Relaxed structures from a DFT study of these cases:
- a 2-atom Mo cluster on TiN(111), with a full layer of F in the places of the next N
- a single Mo adatom on TiN(111), with a full layer of F in the places of the next N
- a 3-atom Mo cluster on TiN(111), with a full layer of F in the places of the next N
- a 4-atom Mo cluster on TiN(111), with a full layer of F in the places of the next N
- a 5-atom Mo cluster on TiN(111), with a full layer of F in the places of the next N
- a 6-atom Mo cluster on TiN(111), with a full layer of F in the places of the next N

They can include metastable forms and reference structures, such as a clean host or a free molecule. Learned potentials proposed many of the starting structures, and made any amorphous part.

A slab (F12Mo3N36O12Ti48, net moment 1 μB), relaxed in PBEsol with the first 48 atoms held:
111
Lattice="10.3475 0 0 -5.1737 8.9612 0 0 0 27.9" pbc="T T F"
O 1.725 0 2
O 6.898 0 2
O -0.862 1.494 2
O 4.311 1.494 2
O 1.725 2.987 2
O 6.898 2.987 2
O -0.862 4.481 2
O 4.311 4.481 2
O -3.449 5.974 2
O 1.725 5.974 2
O -0.862 7.468 2
O 4.311 7.468 2
Ti 3.449 0 2.95
Ti 8.623 0 2.95
Ti 0.862 1.494 2.95
Ti 6.036 1.494 2.95
Ti -1.725 2.987 2.95
Ti 3.449 2.987 2.95
Ti 0.862 4.481 2.95
Ti 6.036 4.481 2.95
Ti -1.725 5.974 2.95
Ti 3.449 5.974 2.95
Ti -4.312 7.468 2.95
Ti 0.862 7.468 2.95
N 0 0 4.17
N 5.174 0 4.17
N 2.587 1.494 4.17
N 7.761 1.494 4.17
N 0 2.987 4.17
N 5.174 2.987 4.17
N -2.587 4.481 4.17
N 2.587 4.481 4.17
N 0 5.974 4.17
N 5.174 5.974 4.17
N -2.587 7.468 4.17
N 2.587 7.468 4.17
Ti 1.725 0 5.389
Ti 6.898 0 5.389
Ti -0.862 1.494 5.389
Ti 4.311 1.494 5.389
Ti 1.725 2.987 5.389
Ti 6.898 2.987 5.389
Ti -0.862 4.481 5.389
Ti 4.311 4.481 5.389
Ti -3.449 5.974 5.389
Ti 1.725 5.974 5.389
Ti -0.862 7.468 5.389
Ti 4.311 7.468 5.389
N 3.448 0 6.613
N 8.621 0.002 6.61
N 0.865 1.492 6.617
N 6.037 1.494 6.613
N -1.724 2.986 6.611
N 3.449 2.987 6.613
N 0.866 4.482 6.612
N 6.036 4.478 6.618
N -1.725 5.976 6.61
N 3.446 5.973 6.612
N -4.31 7.467 6.61
N 0.861 7.47 6.616
Ti 7.763 1.496 7.842
Ti 0.005 2.986 7.846
Ti -2.581 4.48 7.85
Ti 2.589 4.479 7.845
Ti -0.003 5.978 7.846
Ti 5.169 5.968 7.845
Ti -2.589 7.467 7.843
Ti 2.587 7.471 7.848
Ti 5.171 8.958 7.849
Ti 5.168 0.007 7.854
Ti 2.591 1.492 7.852
Ti 5.172 2.985 7.851
N 9.474 1.493 9.04
N -0.867 4.48 9.038
N -3.443 5.982 9.046
N -0.865 7.47 9.048
N 4.313 7.471 9.037
N 6.898 0.004 9.054
N 4.311 1.493 9.064
N 1.73 2.987 9.068
N 6.903 2.985 9.063
N 4.309 4.477 9.062
N 1.728 5.969 9.057
N -3.449 8.956 9.063
Ti 0.828 1.486 10.105
Ti 6.043 1.474 10.125
Ti -1.713 2.992 10.127
Ti 3.453 2.989 10.106
Ti 0.829 4.487 10.114
Ti 6.054 4.505 10.105
Ti -1.712 5.969 10.124
Ti 3.463 6.002 10.114
Ti 0.859 7.466 10.125
Ti 6.022 7.463 10.127
Ti -1.709 8.941 10.125
Ti 3.454 8.954 10.124
F -0.001 0.004 11.403
F 7.766 1.494 11.388
F -2.59 4.485 11.397
F 2.569 4.512 11.429
F 0.003 5.97 11.401
F -2.591 7.462 11.387
F 2.589 7.465 11.394
F 0.003 8.957 11.408
F 2.477 1.448 11.528
F 0.044 2.978 11.452
F 5.268 3.061 11.534
F 5.161 5.933 11.452
Mo 2.362 2.563 13.447
Mo 4.349 3.712 13.45
Mo 3.946 2.113 14.831

A slab (F12Mo4N36O12Ti48, net moment 0.9 μB), relaxed in r2SCAN+rVV10 with the first 48 atoms held:
112
Lattice="10.3475 0 0 -5.1737 8.9612 0 0 0 27.9" pbc="T T F"
O 1.725 0 2
O 6.898 0 2
O -0.862 1.494 2
O 4.311 1.494 2
O 1.725 2.987 2
O 6.898 2.987 2
O -0.862 4.481 2
O 4.311 4.481 2
O -3.449 5.974 2
O 1.725 5.974 2
O -0.862 7.468 2
O 4.311 7.468 2
Ti 3.449 0 2.95
Ti 8.623 0 2.95
Ti 0.862 1.494 2.95
Ti 6.036 1.494 2.95
Ti -1.725 2.987 2.95
Ti 3.449 2.987 2.95
Ti 0.862 4.481 2.95
Ti 6.036 4.481 2.95
Ti -1.725 5.974 2.95
Ti 3.449 5.974 2.95
Ti -4.312 7.468 2.95
Ti 0.862 7.468 2.95
N 0 0 4.17
N 5.174 0 4.17
N 2.587 1.494 4.17
N 7.761 1.494 4.17
N 0 2.987 4.17
N 5.174 2.987 4.17
N -2.587 4.481 4.17
N 2.587 4.481 4.17
N 0 5.974 4.17
N 5.174 5.974 4.17
N -2.587 7.468 4.17
N 2.587 7.468 4.17
Ti 1.725 0 5.389
Ti 6.898 0 5.389
Ti -0.862 1.494 5.389
Ti 4.311 1.494 5.389
Ti 1.725 2.987 5.389
Ti 6.898 2.987 5.389
Ti -0.862 4.481 5.389
Ti 4.311 4.481 5.389
Ti -3.449 5.974 5.389
Ti 1.725 5.974 5.389
Ti -0.862 7.468 5.389
Ti 4.311 7.468 5.389
N 3.448 0.002 6.622
N 8.621 0.007 6.621
N 0.866 1.498 6.634
N 6.042 1.495 6.626
N 3.446 2.993 6.626
N 8.622 2.987 6.621
N 0.871 4.484 6.628
N 6.038 4.482 6.637
N -1.727 5.975 6.624
N 3.448 5.971 6.621
N -4.306 7.468 6.625
N 0.864 7.47 6.635
Ti 5.162 0.008 7.87
Ti 2.599 1.497 7.878
Ti 7.771 1.502 7.876
Ti -0.009 3 7.861
Ti 5.162 2.978 7.859
Ti -2.576 4.476 7.874
Ti 2.597 4.485 7.877
Ti -0.01 5.97 7.872
Ti 5.162 5.978 7.876
Ti -2.578 7.472 7.858
Ti 2.603 7.468 7.858
Ti 5.166 8.957 7.863
N 4.31 1.487 9.019
N -0.876 4.479 9.005
N 4.322 7.483 8.993
N 6.904 0.014 9.114
N 9.466 1.492 9.092
N 1.747 3.002 9.142
N 6.921 2.979 9.114
N 4.292 4.493 9.115
N -3.444 5.978 9.123
N 1.728 5.96 9.115
N -0.878 7.46 9.091
N -3.438 8.953 9.105
Ti 3.501 0.028 10.168
Ti 0.835 1.48 10.157
Ti 5.97 1.507 10.18
Ti 3.533 2.929 10.18
Ti -1.666 3.033 10.187
Ti 0.758 4.489 10.176
Ti 6.022 4.463 10.181
Ti -1.671 5.919 10.186
Ti 3.498 6.079 10.156
Ti 0.847 7.466 10.172
Ti 5.963 7.481 10.181
Ti 3.5 8.902 10.18
F 2.564 1.468 11.41
F 7.769 1.496 11.372
F 2.571 4.635 11.437
F -2.586 7.465 11.363
F 0.019 0.034 11.494
F 7.736 4.474 11.461
F 0.031 5.988 11.5
F 5.174 5.952 11.476
F 2.565 7.471 11.468
F 0.026 8.957 11.476
F 0.03 2.91 11.608
F 5.223 2.94 11.633
Mo 2.606 4.272 13.624
Mo 0.897 2.809 13.862
Mo 4.38 2.89 13.871
Mo 2.66 1.806 14.924

A slab (F12Mo4N36O12Ti48, net moment 0.9 μB), relaxed in r2SCAN+rVV10 with the first 48 atoms held:
112
Lattice="10.3475 0 0 -5.1737 8.9612 0 0 0 27.9" pbc="T T F"
O 1.725 0 2
O 6.898 0 2
O -0.862 1.494 2
O 4.311 1.494 2
O 1.725 2.987 2
O 6.898 2.987 2
O -0.862 4.481 2
O 4.311 4.481 2
O -3.449 5.974 2
O 1.725 5.974 2
O -0.862 7.468 2
O 4.311 7.468 2
Ti 3.449 0 2.95
Ti 8.623 0 2.95
Ti 0.862 1.494 2.95
Ti 6.036 1.494 2.95
Ti -1.725 2.987 2.95
Ti 3.449 2.987 2.95
Ti 0.862 4.481 2.95
Ti 6.036 4.481 2.95
Ti -1.725 5.974 2.95
Ti 3.449 5.974 2.95
Ti -4.312 7.468 2.95
Ti 0.862 7.468 2.95
N 0 0 4.17
N 5.174 0 4.17
N 2.587 1.494 4.17
N 7.761 1.494 4.17
N 0 2.987 4.17
N 5.174 2.987 4.17
N -2.587 4.481 4.17
N 2.587 4.481 4.17
N 0 5.974 4.17
N 5.174 5.974 4.17
N -2.587 7.468 4.17
N 2.587 7.468 4.17
Ti 1.725 0 5.389
Ti 6.898 0 5.389
Ti -0.862 1.494 5.389
Ti 4.311 1.494 5.389
Ti 1.725 2.987 5.389
Ti 6.898 2.987 5.389
Ti -0.862 4.481 5.389
Ti 4.311 4.481 5.389
Ti -3.449 5.974 5.389
Ti 1.725 5.974 5.389
Ti -0.862 7.468 5.389
Ti 4.311 7.468 5.389
N 3.446 0.004 6.625
N 8.621 -0.001 6.622
N 0.867 1.491 6.624
N 6.035 1.493 6.636
N 3.447 2.986 6.625
N 8.62 2.989 6.625
N 0.864 4.481 6.636
N 6.042 4.48 6.626
N -1.727 5.968 6.623
N 3.447 5.974 6.624
N -4.311 7.466 6.634
N 0.862 7.467 6.626
Ti 10.338 0.004 7.875
Ti 2.588 1.5 7.875
Ti 7.771 1.493 7.875
Ti -0.004 2.976 7.862
Ti 5.164 3.001 7.863
Ti -2.583 4.478 7.881
Ti 2.597 4.478 7.883
Ti -0.009 5.981 7.875
Ti 5.17 5.963 7.873
Ti -2.574 7.464 7.862
Ti 2.585 7.469 7.856
Ti -0.009 8.953 7.878
N 9.48 1.494 9.015
N 4.31 4.485 9.028
N -0.862 7.46 9.017
N 1.728 0.013 9.104
N 4.297 1.494 9.107
N 1.742 2.981 9.123
N 6.913 2.995 9.114
N -0.883 4.482 9.1
N 1.728 5.981 9.112
N 6.898 5.953 9.112
N 4.301 7.479 9.087
N 1.731 8.947 9.102
Ti 8.655 0.057 10.178
Ti 0.789 1.495 10.167
Ti 6.036 1.484 10.166
Ti -1.677 2.935 10.187
Ti 3.505 3.021 10.178
Ti 0.827 4.48 10.161
Ti 5.97 4.47 10.189
Ti -1.701 6.037 10.185
Ti 3.504 5.966 10.152
Ti 0.796 7.469 10.178
Ti 6.034 7.461 10.173
Ti -1.691 8.89 10.174
F 2.585 1.468 11.344
F 7.76 4.471 11.383
F 2.59 7.473 11.38
F 5.185 0.026 11.478
F 7.741 1.496 11.474
F 2.53 4.673 11.543
F 0.01 5.943 11.479
F 5.177 5.984 11.485
F -2.612 7.469 11.472
F -5.163 8.954 11.471
F 0.018 2.946 11.617
F 5.21 2.891 11.61
Mo 2.598 4.124 13.682
Mo 4.349 2.69 13.836
Mo 0.872 2.682 13.871
Mo 2.627 1.601 14.874

A slab (F12Mo4N36O12Ti48, net moment 1 μB), relaxed in r2SCAN+rVV10 with the first 48 atoms held:
112
Lattice="10.3475 0 0 -5.1737 8.9612 0 0 0 27.9" pbc="T T F"
O 1.725 0 2
O 6.898 0 2
O -0.862 1.494 2
O 4.311 1.494 2
O 1.725 2.987 2
O 6.898 2.987 2
O -0.862 4.481 2
O 4.311 4.481 2
O -3.449 5.974 2
O 1.725 5.974 2
O -0.862 7.468 2
O 4.311 7.468 2
Ti 3.449 0 2.95
Ti 8.623 0 2.95
Ti 0.862 1.494 2.95
Ti 6.036 1.494 2.95
Ti -1.725 2.987 2.95
Ti 3.449 2.987 2.95
Ti 0.862 4.481 2.95
Ti 6.036 4.481 2.95
Ti -1.725 5.974 2.95
Ti 3.449 5.974 2.95
Ti -4.312 7.468 2.95
Ti 0.862 7.468 2.95
N 0 0 4.17
N 5.174 0 4.17
N 2.587 1.494 4.17
N 7.761 1.494 4.17
N 0 2.987 4.17
N 5.174 2.987 4.17
N -2.587 4.481 4.17
N 2.587 4.481 4.17
N 0 5.974 4.17
N 5.174 5.974 4.17
N -2.587 7.468 4.17
N 2.587 7.468 4.17
Ti 1.725 0 5.389
Ti 6.898 0 5.389
Ti -0.862 1.494 5.389
Ti 4.311 1.494 5.389
Ti 1.725 2.987 5.389
Ti 6.898 2.987 5.389
Ti -0.862 4.481 5.389
Ti 4.311 4.481 5.389
Ti -3.449 5.974 5.389
Ti 1.725 5.974 5.389
Ti -0.862 7.468 5.389
Ti 4.311 7.468 5.389
N 8.623 0.004 6.624
N 0.862 1.494 6.636
N 6.039 1.496 6.624
N 3.445 2.991 6.624
N 8.622 2.985 6.624
N 0.865 4.481 6.624
N 6.036 4.481 6.636
N -1.726 5.977 6.624
N 3.445 5.971 6.624
N -4.306 7.466 6.624
N 0.862 7.468 6.637
N -1.725 8.956 6.624
Ti 5.168 0.013 7.87
Ti 2.603 1.491 7.864
Ti 7.763 1.497 7.865
Ti -0.005 2.995 7.872
Ti 5.165 2.977 7.87
Ti -2.578 4.48 7.872
Ti 2.583 4.482 7.87
Ti -0.006 5.964 7.867
Ti 5.164 5.986 7.865
Ti -2.584 7.465 7.87
Ti 2.6 7.469 7.87
Ti 5.169 8.947 7.869
N 4.312 1.493 9.014
N -0.863 4.479 8.99
N 4.311 7.468 9.014
N 6.913 0.025 9.098
N 9.47 1.507 9.116
N 1.717 3.01 9.12
N 6.917 2.98 9.116
N 4.281 4.479 9.099
N -3.426 5.979 9.12
N 1.724 5.957 9.12
N -0.877 7.46 9.121
N -3.435 8.933 9.095
Ti 0.881 1.461 10.147
Ti 3.485 0.065 10.181
Ti 5.966 1.505 10.178
Ti 3.475 2.917 10.178
Ti -1.681 3.064 10.201
Ti 0.768 4.491 10.203
Ti 6.003 4.48 10.153
Ti -1.67 5.898 10.202
Ti 3.485 6.039 10.18
Ti 0.879 7.496 10.154
Ti 5.963 7.457 10.178
Ti 3.493 8.906 10.178
F 7.765 1.503 11.363
F 2.569 4.477 11.377
F -2.582 7.452 11.376
F 0.025 0.013 11.469
F 2.551 1.494 11.488
F 5.17 3.013 11.469
F 5.186 5.948 11.48
F 2.568 7.48 11.47
F 0.019 8.952 11.469
F 0.087 2.824 11.558
F 7.583 4.477 11.576
F 0.105 6.179 11.618
Mo -0.258 5.489 13.677
Mo 0.46 3.22 13.806
Mo -2.355 4.911 13.781
Mo -1.309 3.205 15.068

A slab (F12Mo4N36O12Ti48, net moment 1 μB), relaxed in r2SCAN+rVV10 with the first 48 atoms held:
112
Lattice="10.3475 0 0 -5.1737 8.9612 0 0 0 27.9" pbc="T T F"
O 1.725 0 2
O 6.898 0 2
O -0.862 1.494 2
O 4.311 1.494 2
O 1.725 2.987 2
O 6.898 2.987 2
O -0.862 4.481 2
O 4.311 4.481 2
O -3.449 5.974 2
O 1.725 5.974 2
O -0.862 7.468 2
O 4.311 7.468 2
Ti 3.449 0 2.95
Ti 8.623 0 2.95
Ti 0.862 1.494 2.95
Ti 6.036 1.494 2.95
Ti -1.725 2.987 2.95
Ti 3.449 2.987 2.95
Ti 0.862 4.481 2.95
Ti 6.036 4.481 2.95
Ti -1.725 5.974 2.95
Ti 3.449 5.974 2.95
Ti -4.312 7.468 2.95
Ti 0.862 7.468 2.95
N 0 0 4.17
N 5.174 0 4.17
N 2.587 1.494 4.17
N 7.761 1.494 4.17
N 0 2.987 4.17
N 5.174 2.987 4.17
N -2.587 4.481 4.17
N 2.587 4.481 4.17
N 0 5.974 4.17
N 5.174 5.974 4.17
N -2.587 7.468 4.17
N 2.587 7.468 4.17
Ti 1.725 0 5.389
Ti 6.898 0 5.389
Ti -0.862 1.494 5.389
Ti 4.311 1.494 5.389
Ti 1.725 2.987 5.389
Ti 6.898 2.987 5.389
Ti -0.862 4.481 5.389
Ti 4.311 4.481 5.389
Ti -3.449 5.974 5.389
Ti 1.725 5.974 5.389
Ti -0.862 7.468 5.389
Ti 4.311 7.468 5.389
N 8.622 0.006 6.624
N 0.862 1.494 6.636
N 6.041 1.495 6.624
N 3.445 2.989 6.624
N 8.621 2.985 6.625
N 0.865 4.48 6.624
N 6.037 4.48 6.637
N -1.727 5.976 6.625
N 3.445 5.971 6.624
N -4.307 7.465 6.624
N 0.862 7.466 6.636
N -1.725 8.955 6.624
Ti 5.168 0.013 7.867
Ti 2.602 1.49 7.869
Ti 7.762 1.498 7.87
Ti -0.005 2.994 7.872
Ti 5.167 2.975 7.87
Ti -2.576 4.48 7.873
Ti 2.583 4.481 7.867
Ti -0.005 5.966 7.872
Ti 5.166 5.986 7.87
Ti -2.586 7.463 7.87
Ti 2.601 7.47 7.869
Ti 5.168 8.947 7.867
N 4.312 1.494 9.012
N -0.861 4.48 8.99
N 4.312 7.467 9.012
N 6.915 0.026 9.096
N 9.469 1.513 9.122
N 1.721 3.006 9.116
N 6.914 2.979 9.124
N 4.28 4.48 9.095
N -3.433 5.982 9.125
N 1.721 5.954 9.115
N -0.878 7.448 9.122
N -3.432 8.934 9.096
Ti 3.496 0.058 10.177
Ti 0.883 1.462 10.15
Ti 5.962 1.495 10.181
Ti 3.476 2.919 10.177
Ti -1.683 3.071 10.208
Ti 0.772 4.481 10.199
Ti 5.993 4.48 10.152
Ti -1.682 5.89 10.208
Ti 3.476 6.042 10.177
Ti 0.883 7.497 10.151
Ti 5.962 7.467 10.181
Ti 3.496 8.903 10.176
F 7.772 1.497 11.373
F 2.579 4.481 11.359
F -2.576 7.464 11.373
F 0.016 0.028 11.486
F 2.567 1.476 11.47
F 5.168 3.008 11.472
F 5.167 5.952 11.472
F 2.567 7.484 11.47
F 0.016 8.933 11.486
F 0.113 2.837 11.566
F 7.507 4.481 11.623
F 0.113 6.123 11.568
Mo -2.136 4.478 13.662
Mo -0.411 3.072 13.789
Mo -0.412 5.878 13.792
Mo 0.722 4.471 15.093

A slab (F12Mo4N36O12Ti48, net moment 0.5 μB), relaxed in r2SCAN+rVV10 with the first 48 atoms held:
112
Lattice="10.3475 0 0 -5.1737 8.9612 0 0 0 27.9" pbc="T T F"
O 1.725 0 2
O 6.898 0 2
O -0.862 1.494 2
O 4.311 1.494 2
O 1.725 2.987 2
O 6.898 2.987 2
O -0.862 4.481 2
O 4.311 4.481 2
O -3.449 5.974 2
O 1.725 5.974 2
O -0.862 7.468 2
O 4.311 7.468 2
Ti 3.449 0 2.95
Ti 8.623 0 2.95
Ti 0.862 1.494 2.95
Ti 6.036 1.494 2.95
Ti -1.725 2.987 2.95
Ti 3.449 2.987 2.95
Ti 0.862 4.481 2.95
Ti 6.036 4.481 2.95
Ti -1.725 5.974 2.95
Ti 3.449 5.974 2.95
Ti -4.312 7.468 2.95
Ti 0.862 7.468 2.95
N 0 0 4.17
N 5.174 0 4.17
N 2.587 1.494 4.17
N 7.761 1.494 4.17
N 0 2.987 4.17
N 5.174 2.987 4.17
N -2.587 4.481 4.17
N 2.587 4.481 4.17
N 0 5.974 4.17
N 5.174 5.974 4.17
N -2.587 7.468 4.17
N 2.587 7.468 4.17
Ti 1.725 0 5.389
Ti 6.898 0 5.389
Ti -0.862 1.494 5.389
Ti 4.311 1.494 5.389
Ti 1.725 2.987 5.389
Ti 6.898 2.987 5.389
Ti -0.862 4.481 5.389
Ti 4.311 4.481 5.389
Ti -3.449 5.974 5.389
Ti 1.725 5.974 5.389
Ti -0.862 7.468 5.389
Ti 4.311 7.468 5.389
N 8.628 0.008 6.615
N 0.875 1.504 6.613
N 6.035 1.507 6.62
N -1.725 2.996 6.618
N 3.45 2.986 6.625
N 0.862 4.481 6.617
N 6.022 4.479 6.632
N -1.725 5.965 6.618
N 3.45 5.975 6.625
N 0.875 7.458 6.613
N 6.035 7.454 6.62
N -1.719 8.953 6.615
Ti 0.026 0.008 7.817
Ti 2.601 1.465 7.85
Ti 0.009 2.975 7.844
Ti 2.582 4.481 7.846
Ti 0.009 5.986 7.845
Ti 0.026 8.953 7.817
Ti 7.764 1.506 7.856
Ti 5.161 2.993 7.895
Ti 7.727 4.481 7.857
Ti 5.161 5.968 7.894
Ti -2.583 7.455 7.856
Ti 2.601 7.497 7.85
N -0.891 4.481 9.012
N 1.724 0.051 9.057
N -0.847 1.5 9.06
N 4.288 1.522 9.087
N 1.74 2.995 9.066
N 6.889 2.997 9.119
N 4.358 4.481 9.147
N 1.741 5.966 9.066
N 6.888 5.964 9.118
N 4.288 7.439 9.086
N -0.849 7.461 9.06
N 1.725 8.911 9.057
Ti 8.637 0.012 10.126
Ti 6.051 1.421 10.11
Ti -4.296 7.54 10.109
Ti -1.71 8.948 10.127
Ti 0.825 1.609 10.244
Ti -1.686 3.032 10.223
Ti 0.83 4.481 10.197
Ti -1.687 5.929 10.223
Ti 0.825 7.355 10.241
Ti 3.382 3.105 10.291
Ti 3.382 5.856 10.291
Ti 6.122 4.481 10.393
F 5.145 2.682 11.335
F 5.143 6.281 11.335
F 0.007 0.008 11.373
F 2.633 1.404 11.379
F 7.691 1.374 11.364
F -2.655 7.587 11.365
F 2.632 7.557 11.379
F 0.007 8.953 11.372
F 3.765 4.48 11.874
Mo -2.016 4.481 12.382
F 6.319 4.472 12.442
Mo -0.101 3.063 12.616
Mo 1.798 4.478 12.558
Mo -0.097 5.896 12.616
F -0.191 1.888 14.092
F -0.181 7.073 14.09

A slab (F12Mo4N36O12Ti48, net moment 0.5 μB), relaxed in RPBE with the first 48 atoms held:
112
Lattice="10.3475 0 0 -5.1737 8.9612 0 0 0 27.9" pbc="T T F"
O 1.725 0 2
O 6.898 0 2
O -0.862 1.494 2
O 4.311 1.494 2
O 1.725 2.987 2
O 6.898 2.987 2
O -0.862 4.481 2
O 4.311 4.481 2
O -3.449 5.974 2
O 1.725 5.974 2
O -0.862 7.468 2
O 4.311 7.468 2
Ti 3.449 0 2.95
Ti 8.623 0 2.95
Ti 0.862 1.494 2.95
Ti 6.036 1.494 2.95
Ti -1.725 2.987 2.95
Ti 3.449 2.987 2.95
Ti 0.862 4.481 2.95
Ti 6.036 4.481 2.95
Ti -1.725 5.974 2.95
Ti 3.449 5.974 2.95
Ti -4.312 7.468 2.95
Ti 0.862 7.468 2.95
N 0 0 4.17
N 5.174 0 4.17
N 2.587 1.494 4.17
N 7.761 1.494 4.17
N 0 2.987 4.17
N 5.174 2.987 4.17
N -2.587 4.481 4.17
N 2.587 4.481 4.17
N 0 5.974 4.17
N 5.174 5.974 4.17
N -2.587 7.468 4.17
N 2.587 7.468 4.17
Ti 1.725 0 5.389
Ti 6.898 0 5.389
Ti -0.862 1.494 5.389
Ti 4.311 1.494 5.389
Ti 1.725 2.987 5.389
Ti 6.898 2.987 5.389
Ti -0.862 4.481 5.389
Ti 4.311 4.481 5.389
Ti -3.449 5.974 5.389
Ti 1.725 5.974 5.389
Ti -0.862 7.468 5.389
Ti 4.311 7.468 5.389
N 3.446 0.004 6.659
N 0.865 1.494 6.658
N 6.035 1.494 6.668
N -1.724 2.99 6.659
N 3.448 2.984 6.658
N 0.862 4.481 6.668
N 6.039 4.481 6.657
N -1.725 5.973 6.659
N 3.449 5.978 6.658
N -4.311 7.468 6.668
N 0.865 7.469 6.657
N 3.447 8.958 6.659
Ti -0.006 0.011 7.916
Ti 2.583 1.496 7.929
Ti 7.772 1.493 7.922
Ti 0 2.977 7.929
Ti 5.172 2.998 7.926
Ti 2.6 4.481 7.909
Ti 7.759 4.481 7.917
Ti -0.002 5.986 7.926
Ti 5.172 5.963 7.924
Ti -2.576 7.47 7.924
Ti 2.581 7.466 7.93
Ti -0.004 8.95 7.914
N -0.862 1.494 9.105
N 4.311 4.48 9.102
N -0.862 7.469 9.104
N 1.731 0.009 9.177
N 4.296 1.506 9.189
N 1.729 2.978 9.181
N 6.904 2.999 9.178
N -0.864 4.481 9.188
N -3.442 5.965 9.179
N 1.729 5.986 9.181
N 4.297 7.46 9.186
N 1.731 8.951 9.178
Ti 8.653 0.056 10.278
Ti 0.806 1.484 10.278
Ti 6.044 1.489 10.269
Ti 8.64 2.933 10.273
Ti 3.467 3.045 10.282
Ti 0.872 4.483 10.271
Ti 5.98 4.483 10.274
Ti 3.475 5.923 10.272
Ti -1.702 6.03 10.275
Ti -4.304 7.473 10.271
Ti 0.801 7.477 10.276
Ti -1.695 8.91 10.277
F 2.584 1.503 11.524
F 7.759 4.479 11.528
F 2.587 7.454 11.536
F 5.183 0.017 11.613
F 7.742 1.496 11.622
F 0.01 3.008 11.605
F 5.171 2.979 11.609
F 0.018 5.957 11.614
F 5.172 5.989 11.613
F -2.601 7.468 11.616
F 5.18 8.946 11.614
F 2.567 4.507 11.823
Mo 2.59 4.618 14.132
Mo 4.367 3.967 15.385
Mo 0.895 3.951 15.49
Mo 2.673 4.17 16.874

A slab (F12Mo4N36O12Ti48, net moment 0.6 μB), relaxed in PBEsol with the first 48 atoms held:
112
Lattice="10.3475 0 0 -5.1737 8.9612 0 0 0 27.9" pbc="T T F"
O 1.725 0 2
O 6.898 0 2
O -0.862 1.494 2
O 4.311 1.494 2
O 1.725 2.987 2
O 6.898 2.987 2
O -0.862 4.481 2
O 4.311 4.481 2
O -3.449 5.974 2
O 1.725 5.974 2
O -0.862 7.468 2
O 4.311 7.468 2
Ti 3.449 0 2.95
Ti 8.623 0 2.95
Ti 0.862 1.494 2.95
Ti 6.036 1.494 2.95
Ti -1.725 2.987 2.95
Ti 3.449 2.987 2.95
Ti 0.862 4.481 2.95
Ti 6.036 4.481 2.95
Ti -1.725 5.974 2.95
Ti 3.449 5.974 2.95
Ti -4.312 7.468 2.95
Ti 0.862 7.468 2.95
N 0 0 4.17
N 5.174 0 4.17
N 2.587 1.494 4.17
N 7.761 1.494 4.17
N 0 2.987 4.17
N 5.174 2.987 4.17
N -2.587 4.481 4.17
N 2.587 4.481 4.17
N 0 5.974 4.17
N 5.174 5.974 4.17
N -2.587 7.468 4.17
N 2.587 7.468 4.17
Ti 1.725 0 5.389
Ti 6.898 0 5.389
Ti -0.862 1.494 5.389
Ti 4.311 1.494 5.389
Ti 1.725 2.987 5.389
Ti 6.898 2.987 5.389
Ti -0.862 4.481 5.389
Ti 4.311 4.481 5.389
Ti -3.449 5.974 5.389
Ti 1.725 5.974 5.389
Ti -0.862 7.468 5.389
Ti 4.311 7.468 5.389
N 3.448 0.002 6.612
N 0.864 1.493 6.615
N 6.034 1.496 6.614
N -1.722 2.986 6.611
N 3.448 2.989 6.616
N 0.866 4.48 6.614
N 6.035 4.479 6.612
N -1.725 5.975 6.609
N 3.446 5.972 6.614
N 0.862 7.47 6.614
N 6.035 7.466 6.612
N 3.45 8.96 6.61
Ti 2.59 1.496 7.849
Ti 7.763 1.493 7.84
Ti -2.582 4.479 7.843
Ti 0 5.975 7.841
Ti 5.167 5.97 7.848
Ti -2.587 7.468 7.847
Ti 2.588 7.467 7.849
Ti 5.173 8.957 7.849
Ti 5.169 0.006 7.851
Ti 0.004 2.986 7.851
Ti 5.169 2.989 7.856
Ti 2.591 4.48 7.859
N -0.863 1.494 9.046
N 6.9 2.982 9.05
N -0.875 4.481 9.03
N -3.447 5.979 9.044
N -0.865 7.467 9.045
N 4.312 7.467 9.042
N 1.731 8.956 9.047
N 1.727 0.001 9.053
N 4.311 1.502 9.061
N 1.731 2.994 9.077
N 4.306 4.475 9.076
N 1.727 5.97 9.064
Ti 8.635 0.001 10.123
Ti 0.855 1.489 10.126
Ti 6.051 1.472 10.118
Ti -1.72 2.987 10.12
Ti 3.448 2.961 10.138
Ti 0.806 4.488 10.113
Ti 6.055 4.493 10.102
Ti -1.718 5.974 10.12
Ti 3.464 6.001 10.121
Ti 0.853 7.466 10.121
Ti 6.03 7.47 10.122
Ti -1.718 8.959 10.124
F 2.575 1.463 11.403
F 7.77 1.49 11.384
F -0.009 2.989 11.395
F 7.745 4.482 11.402
F -0.013 5.982 11.401
F 5.209 5.964 11.422
F -2.589 7.464 11.381
F 2.585 7.468 11.394
F -5.17 8.96 11.396
F 0.006 8.957 11.393
F 5.325 2.968 11.484
F 2.43 4.592 11.52
Mo 4.974 3.799 13.644
Mo 2.916 4.348 13.628
Mo 2.719 2.358 14.739
Mo 4.577 2.814 15.674
